Relaxed structures from a DFT study of Be on In's site in free-standing monolayer InSe

They can include metastable forms and reference structures, such as a clean host or a free molecule. Learned potentials proposed many of the starting structures, and made any amorphous part.

A slab (BeIn71Se72, charge -1), relaxed in HSE06:
144
Lattice="24.2335 0 0 -12.1167 20.9868 0 0 0 21" pbc="T T F"
Se 4.039 2.333 7.828
Se 20.195 2.332 7.831
Se -2.017 5.824 7.85
Se 2.017 5.824 7.849
Se -8.081 16.328 7.844
Se 8.081 16.329 7.847
Se 12.116 16.323 7.827
Se -6.064 19.822 7.844
Se 6.065 19.822 7.848
Se 0 2.239 7.898
Se 8.077 2.33 7.866
Se 12.117 2.331 7.872
Se 16.158 2.33 7.869
Se 6.056 5.83 7.867
Se 10.096 5.829 7.873
Se 14.138 5.829 7.873
Se 18.178 5.829 7.869
Se -4.039 9.324 7.875
Se 0 9.327 7.866
Se 4.039 9.324 7.875
Se 8.076 9.328 7.872
Se 12.117 9.328 7.872
Se 16.157 9.328 7.872
Se -6.061 12.826 7.873
Se -2.019 12.824 7.87
Se 2.02 12.825 7.871
Se 6.061 12.827 7.875
Se 10.096 12.827 7.867
Se 14.137 12.827 7.866
Se -4.038 16.323 7.862
Se 0.001 16.323 7.87
Se 4.039 16.323 7.865
Se -2.022 19.823 7.873
Se 2.023 19.823 7.875
Se -10.18 19.869 7.9
Se 10.178 19.868 7.9
In -1.986 3.462 9.086
In 1.986 3.462 9.084
In 6.032 3.483 9.106
In 10.091 3.492 9.121
In 14.143 3.492 9.123
In 18.202 3.483 9.109
In -4.021 6.979 9.119
In 0 6.979 9.107
In 4.021 6.979 9.118
In 8.07 6.993 9.122
In 12.117 6.996 9.124
In 16.164 6.993 9.123
In -6.056 10.495 9.126
In -2.016 10.489 9.122
In 2.017 10.489 9.122
In 6.056 10.495 9.126
In 10.096 10.502 9.121
In 14.138 10.502 9.121
In -8.083 14.016 9.115
In -4.04 13.995 9.119
In 0 13.991 9.122
In 4.041 13.996 9.121
In 8.084 14.015 9.117
In 12.117 14.022 9.105
In -10.111 17.534 9.081
In -6.073 17.498 9.102
In -2.024 17.489 9.119
In 2.025 17.489 9.121
In 6.073 17.498 9.106
In 10.112 17.535 9.083
In -8.123 20.976 9.082
In -4.063 20.98 9.115
In 0 20.984 9.125
In 4.063 20.98 9.118
In 8.125 20.976 9.085
In -0.001 0.002 9.543
In 3.937 0.007 11.879
In 20.298 0.007 11.883
In 1.974 3.403 11.882
In 22.26 3.404 11.883
In 6.03 3.482 11.905
In 10.089 3.49 11.919
In 14.144 3.49 11.921
In 18.203 3.482 11.908
In -4.01 6.96 11.919
In 0 6.961 11.907
In 4.011 6.96 11.918
In 8.067 6.992 11.92
In 12.117 6.996 11.922
In 16.166 6.993 11.921
In -6.055 10.496 11.924
In -2.016 10.484 11.921
In 2.016 10.484 11.921
In 6.055 10.495 11.925
In 10.095 10.504 11.92
In 14.139 10.505 11.919
In -8.094 14.034 11.915
In -4.045 13.999 11.918
In 0 13.991 11.922
In 4.045 13.999 11.92
In 8.095 14.034 11.917
In 12.117 14.024 11.904
In -6.088 17.506 11.902
In -2.029 17.491 11.918
In 2.029 17.49 11.919
In 6.088 17.506 11.906
In 10.156 17.575 11.881
In 14.079 17.574 11.879
In -4.084 20.98 11.915
In 0 20.983 11.924
In 4.085 20.98 11.918
Be 0 0.001 12.08
Se 0 2.079 13.013
Se -10.315 19.947 13.007
Se 10.316 19.947 13.01
Se -8.122 16.375 13.147
Se 8.124 16.375 13.149
Se -6.125 19.834 13.148
Se 4.028 2.324 13.164
Se 8.065 2.33 13.162
Se 12.116 2.332 13.173
Se 16.168 2.33 13.165
Se 20.207 2.325 13.166
Se -1.997 5.764 13.151
Se 1.998 5.764 13.15
Se 6.051 5.819 13.164
Se 10.094 5.827 13.17
Se 14.14 5.828 13.171
Se 18.183 5.82 13.166
Se -4.034 9.31 13.165
Se 0 9.306 13.165
Se 4.034 9.309 13.165
Se 8.078 9.328 13.173
Se 12.117 9.332 13.17
Se 16.156 9.328 13.173
Se -6.072 12.84 13.163
Se -2.023 12.824 13.17
Se 2.023 12.824 13.17
Se 6.072 12.839 13.165
Se 10.103 12.838 13.163
Se 14.131 12.838 13.162
Se -4.058 16.334 13.162
Se 0 16.327 13.169
Se 4.058 16.334 13.164
Se 12.118 16.337 13.163
Se -2.038 19.825 13.163
Se 2.037 19.825 13.164
Se 6.126 19.834 13.151

A slab (BeIn71Se72, charge +1), relaxed in rev-vdW-DF2:
144
Lattice="24.2958 0 0 -12.1479 21.0408 0 0 0 21" pbc="T T F"
Se 7.984 16.244 7.594
Se 5.913 19.834 7.593
Se 10.001 19.802 7.56
Se 20.244 2.453 7.701
Se 12.247 16.305 7.702
Se 16.174 2.356 7.82
Se 6.034 12.795 7.818
Se 10.127 12.829 7.821
Se 3.969 16.319 7.761
Se 1.951 19.869 7.818
Se 8.075 2.333 7.937
Se 12.123 2.341 7.874
Se -2.012 5.831 7.916
Se 6.058 5.827 7.936
Se 10.114 5.839 7.898
Se 14.169 5.855 7.872
Se 18.221 5.877 7.869
Se -4.049 9.349 7.902
Se -0.01 9.316 7.917
Se 4.024 9.302 7.906
Se 8.089 9.328 7.874
Se 12.155 9.343 7.873
Se 16.204 9.355 7.886
Se -2.046 12.846 7.894
Se 1.985 12.819 7.859
Se 14.2 12.842 7.869
Se -6.076 12.86 7.903
Se -8.104 16.382 7.916
Se -4.086 16.374 7.917
Se -0.054 16.35 7.858
Se -2.08 19.874 7.907
Se 4.028 2.325 7.97
Se 2.002 5.772 7.969
Se -6.148 19.889 7.968
Se -0.025 2.251 8.136
Se -10.211 19.894 8.138
In 20.089 0.018 8.732
In 10.06 17.391 8.729
In 6.032 17.511 8.933
In 14.155 3.513 9.145
In 18.208 3.517 9.093
In 10.12 10.502 9.146
In 4.022 14.001 9.1
In 8.065 13.989 9.054
In 12.15 14.01 9.094
In 1.988 17.523 9.1
In 11.849 20.869 9.095
In 4 21.031 9.054
In 8.067 -0.001 9.23
In 12.112 0.004 9.163
In 6.071 3.506 9.242
In 10.119 3.509 9.196
In 22.184 3.52 9.218
In -4.049 7.016 9.187
In -0.003 6.999 9.236
In 4.033 6.987 9.23
In 8.098 7.009 9.196
In 12.145 7.012 9.174
In 16.19 7.02 9.172
In -6.074 10.52 9.19
In -2.027 10.515 9.197
In 2.012 10.503 9.189
In 6.059 10.487 9.163
In 14.175 10.511 9.172
In -8.097 14.027 9.187
In -4.055 14.028 9.197
In -0.016 14.018 9.164
In -6.089 17.539 9.236
In -2.046 17.531 9.189
In 14.141 17.452 9.218
In 4.053 0.045 9.337
In 2.065 3.487 9.337
In 20.171 0.173 11.522
In 10.235 17.378 11.519
Se 10.799 20.261 11.558
In 6.109 17.554 11.74
In 18.243 3.507 11.91
In 4.062 14.043 11.905
In 12.159 14.045 11.911
In 8.121 14.08 11.867
In 2.044 17.537 11.905
In 4.107 21.034 11.867
In 8.114 0.004 12.04
In 12.178 0.005 11.97
In -1.982 3.442 12.016
In 10.152 3.515 12.003
In 14.186 3.508 11.952
In -4.017 6.993 11.996
In 0.014 7.005 12.042
In 4.061 7.025 12.04
In 8.12 7.035 12.003
In 12.162 7.021 11.983
In 16.207 7.015 11.979
In -6.067 10.524 11.998
In -2.015 10.522 12.004
In 2.033 10.53 11.996
In 6.093 10.544 11.97
In 10.132 10.531 11.952
In 14.179 10.528 11.979
In -4.043 14.034 12.004
In 0.01 14.033 11.971
In -8.101 14.065 11.997
In -2.012 17.536 11.996
In -10.159 17.603 12.016
In -6.075 17.551 12.042
In 4.093 0.078 12.135
In 2.113 3.505 12.135
In 6.119 3.533 12.053
Be 0.278 0.161 12.662
Se 8.203 16.521 13.028
Se 6.263 19.884 13.028
Se 4.138 16.416 13.132
Se 20.257 2.221 13.183
Se 16.238 2.308 13.188
Se 18.239 5.807 13.248
Se 2.06 12.891 13.247
Se 6.116 12.929 13.197
Se 10.118 12.908 13.188
Se 14.149 12.891 13.249
Se 0.046 16.379 13.248
Se 12.051 16.433 13.183
Se 2.108 19.873 13.196
Se 0.06 2.215 13.28
Se 8.143 2.348 13.32
Se 12.188 2.335 13.27
Se -2.007 5.784 13.302
Se 14.189 5.835 13.262
Se 6.105 5.879 13.32
Se 10.145 5.857 13.286
Se -4.041 9.336 13.283
Se 0.011 9.359 13.301
Se 4.073 9.389 13.287
Se 8.116 9.387 13.27
Se 12.148 9.37 13.262
Se 16.198 9.352 13.276
Se -6.083 12.873 13.283
Se -2.008 12.868 13.282
Se -8.143 16.411 13.302
Se -4.037 16.371 13.301
Se -1.98 19.874 13.286
Se -10.199 19.986 13.279
Se 4.133 2.387 13.44
Se 2.037 5.864 13.363
Se -6.051 19.873 13.364

A slab (BeIn71Se72, net moment 1 μB), relaxed in rev-vdW-DF2:
144
Lattice="24.2958 0 0 -12.1479 21.0408 0 0 0 21" pbc="T T F"
Se 4.065 2.347 7.769
Se 8.103 2.336 7.832
Se 12.148 2.337 7.831
Se 16.192 2.336 7.832
Se 20.23 2.349 7.769
Se 10.124 5.845 7.833
Se 14.173 5.845 7.833
Se -2.025 5.857 7.795
Se 2.025 5.858 7.795
Se 6.074 5.85 7.83
Se 18.222 5.85 7.832
Se -4.05 9.353 7.836
Se 0 9.354 7.83
Se 4.051 9.354 7.834
Se 8.098 9.351 7.831
Se 12.148 9.351 7.833
Se 16.199 9.352 7.832
Se -6.073 12.855 7.834
Se -2.023 12.859 7.831
Se 2.024 12.859 7.831
Se 6.073 12.856 7.834
Se 10.119 12.854 7.83
Se 14.178 12.854 7.831
Se 12.148 16.344 7.767
Se -8.087 16.358 7.792
Se -4.047 16.364 7.829
Se 0 16.364 7.83
Se 4.047 16.364 7.829
Se 8.086 16.357 7.792
Se -6.062 19.866 7.792
Se -2.022 19.872 7.834
Se 2.023 19.872 7.834
Se 6.062 19.865 7.793
Se -0.001 2.268 7.984
Se -10.184 19.907 7.985
Se 10.185 19.907 7.982
In 4.088 0.023 9.088
In 12.148 0.001 9.126
In 20.208 0.025 9.086
In 2.066 3.528 9.088
In 6.067 3.503 9.103
In 10.125 3.507 9.122
In 14.17 3.506 9.122
In 18.227 3.504 9.104
In 22.229 3.528 9.091
In -4.04 7.011 9.117
In 0 7.007 9.104
In 4.042 7.012 9.115
In 8.099 7.015 9.121
In 12.148 7.013 9.123
In 16.197 7.015 9.122
In -6.075 10.519 9.126
In -2.024 10.522 9.121
In 2.024 10.521 9.121
In 6.075 10.52 9.125
In 10.122 10.518 9.121
In 14.174 10.518 9.122
In -8.095 14.036 9.115
In -4.047 14.027 9.12
In 0 14.027 9.122
In 4.048 14.027 9.12
In 8.096 14.035 9.115
In 12.148 14.032 9.103
In -6.081 17.538 9.1
In -2.024 17.533 9.12
In 2.024 17.533 9.12
In 6.079 17.537 9.103
In 10.125 17.486 9.083
In 14.169 17.487 9.086
In -4.055 21.034 9.114
In 4.055 21.035 9.116
In -0.001 0.002 9.482
In 4.035 0.05 11.883
In 12.149 0 11.932
In 20.266 0.051 11.881
In 2.056 3.467 11.884
In 6.067 3.504 11.912
In 10.124 3.504 11.927
In 14.172 3.504 11.928
In 18.227 3.504 11.914
In 22.241 3.465 11.886
In -4.027 6.991 11.927
In -0.002 6.988 11.912
In 4.029 6.992 11.925
In 8.097 7.015 11.927
In 12.148 7.014 11.93
In 16.199 7.016 11.928
In -6.074 10.52 11.933
In -2.022 10.517 11.927
In 2.023 10.516 11.926
In 6.074 10.521 11.932
In 10.121 10.521 11.927
In 14.175 10.521 11.927
In -4.051 14.031 11.926
In 0 14.027 11.929
In 4.052 14.031 11.926
In 12.149 14.034 11.913
In -8.107 14.057 11.925
In 8.108 14.057 11.925
In -6.097 17.546 11.908
In -2.029 17.534 11.926
In 2.029 17.535 11.926
In 6.097 17.547 11.911
In 10.175 17.527 11.879
In 14.121 17.524 11.88
In -4.078 21.034 11.925
In 4.08 21.034 11.926
Be 0.002 0 12.228
Se 0.001 2.104 12.914
Se -10.322 19.988 12.907
Se 10.326 19.989 12.909
Se 4.057 2.342 13.233
Se 8.091 2.336 13.205
Se 12.148 2.338 13.221
Se 16.204 2.335 13.206
Se 20.238 2.343 13.233
Se -2.004 5.794 13.207
Se 2.005 5.795 13.205
Se 6.069 5.839 13.205
Se 10.121 5.843 13.217
Se 14.175 5.843 13.217
Se 18.227 5.84 13.207
Se -4.044 9.338 13.211
Se 0 9.33 13.205
Se 4.045 9.338 13.21
Se 8.099 9.352 13.221
Se 12.148 9.355 13.217
Se 16.197 9.352 13.221
Se -6.084 12.87 13.21
Se -2.027 12.858 13.216
Se 2.027 12.857 13.216
Se 6.084 12.87 13.21
Se 10.125 12.866 13.205
Se 14.172 12.865 13.205
Se -8.132 16.409 13.205
Se -4.069 16.377 13.203
Se 0 16.368 13.216
Se 4.069 16.376 13.203
Se 8.133 16.409 13.204
Se 12.148 16.356 13.231
Se -6.128 19.878 13.205
Se -2.039 19.875 13.21
Se 2.04 19.875 13.21
Se 6.129 19.879 13.204

A slab (BeIn71Se72, charge -1), relaxed in rev-vdW-DF2:
144
Lattice="24.2958 0 0 -12.1479 21.0408 0 0 0 21" pbc="T T F"
Se 4.049 2.338 7.789
Se 8.097 2.335 7.828
Se 12.148 2.337 7.831
Se 16.199 2.336 7.828
Se 20.247 2.338 7.788
Se -2.021 5.839 7.806
Se 2.021 5.839 7.805
Se 6.071 5.844 7.828
Se 10.122 5.844 7.833
Se 14.174 5.844 7.832
Se 18.225 5.844 7.828
Se -4.05 9.348 7.835
Se 4.05 9.347 7.835
Se 0 9.351 7.825
Se 8.098 9.352 7.831
Se 12.148 9.353 7.833
Se 16.198 9.352 7.832
Se -6.077 12.86 7.835
Se -2.025 12.858 7.83
Se 2.025 12.858 7.829
Se 6.078 12.86 7.834
Se 10.123 12.861 7.827
Se 14.174 12.861 7.828
Se -8.101 16.371 7.806
Se -4.049 16.365 7.825
Se 0 16.365 7.83
Se 4.049 16.365 7.824
Se 8.103 16.371 7.806
Se 12.148 16.364 7.788
Se -6.081 19.872 7.805
Se -2.028 19.874 7.835
Se 2.028 19.874 7.834
Se 6.081 19.872 7.807
Se 0 2.228 7.879
Se -10.219 19.926 7.88
Se 10.218 19.926 7.874
In -1.993 3.473 9.079
In 1.992 3.473 9.078
In 6.048 3.491 9.103
In 10.117 3.501 9.118
In 14.179 3.501 9.117
In 18.249 3.491 9.103
In -4.031 6.996 9.113
In 0.001 6.997 9.101
In 4.03 6.995 9.113
In 8.09 7.011 9.118
In 12.148 7.014 9.119
In 16.206 7.011 9.118
In -6.072 10.522 9.122
In -2.022 10.517 9.117
In 2.022 10.517 9.116
In 6.072 10.522 9.121
In 10.122 10.529 9.117
In 14.174 10.529 9.118
In -4.051 14.031 9.117
In 0 14.027 9.117
In 4.051 14.031 9.116
In -8.104 14.052 9.113
In 8.105 14.052 9.113
In 12.148 14.058 9.103
In -6.088 17.543 9.1
In -2.029 17.533 9.116
In 2.029 17.534 9.116
In 6.089 17.542 9.1
In -10.137 17.578 9.079
In 10.138 17.58 9.077
In -8.144 21.029 9.079
In -4.075 21.033 9.113
In 0 21.038 9.121
In 4.074 21.034 9.113
In 8.147 21.03 9.077
In -0.002 0 9.586
In 3.949 0.01 11.885
In 20.348 0.01 11.883
In 1.983 3.416 11.884
In 22.313 3.415 11.884
In 6.046 3.491 11.909
In 10.115 3.499 11.923
In 14.181 3.499 11.923
In 18.25 3.49 11.909
In -4.019 6.976 11.921
In 0.001 6.979 11.908
In 4.019 6.976 11.921
In 8.087 7.01 11.923
In 12.148 7.014 11.925
In 16.208 7.01 11.923
In -6.071 10.522 11.928
In -2.021 10.512 11.922
In 2.021 10.512 11.922
In 6.071 10.522 11.927
In 10.12 10.531 11.923
In 14.175 10.532 11.923
In -4.055 14.035 11.923
In 0 14.027 11.924
In 4.055 14.035 11.922
In -8.116 14.072 11.921
In 8.116 14.071 11.92
In 12.148 14.06 11.909
In -2.034 17.535 11.922
In 2.035 17.535 11.922
In -6.103 17.552 11.908
In 6.104 17.551 11.908
In 10.183 17.617 11.883
In 14.114 17.616 11.884
In -4.097 21.033 11.921
In 0 21.037 11.928
In 4.095 21.034 11.921
Be -0.002 0 12.126
Se -0.001 2.08 13.047
Se -10.347 20.001 13.046
Se 10.345 20.001 13.049
Se 4.038 2.332 13.206
Se 8.085 2.336 13.203
Se 12.148 2.338 13.212
Se 16.21 2.336 13.202
Se 20.257 2.331 13.207
Se -2.001 5.779 13.19
Se 2.001 5.779 13.191
Se 6.066 5.834 13.203
Se 10.119 5.842 13.208
Se 14.176 5.843 13.209
Se 18.23 5.834 13.202
Se -4.044 9.333 13.203
Se 0 9.329 13.202
Se 4.044 9.333 13.202
Se 8.099 9.351 13.212
Se 12.148 9.356 13.209
Se 16.197 9.351 13.212
Se -6.088 12.872 13.203
Se -2.028 12.856 13.208
Se 2.028 12.857 13.208
Se 6.087 12.872 13.202
Se 10.128 12.87 13.202
Se 14.167 12.871 13.203
Se -8.144 16.419 13.19
Se -4.069 16.376 13.202
Se 0.001 16.369 13.208
Se 4.069 16.376 13.202
Se 8.145 16.418 13.189
Se 12.147 16.378 13.207
Se -6.143 19.885 13.192
Se -2.044 19.877 13.202
Se 2.043 19.876 13.203
Se 6.143 19.885 13.188
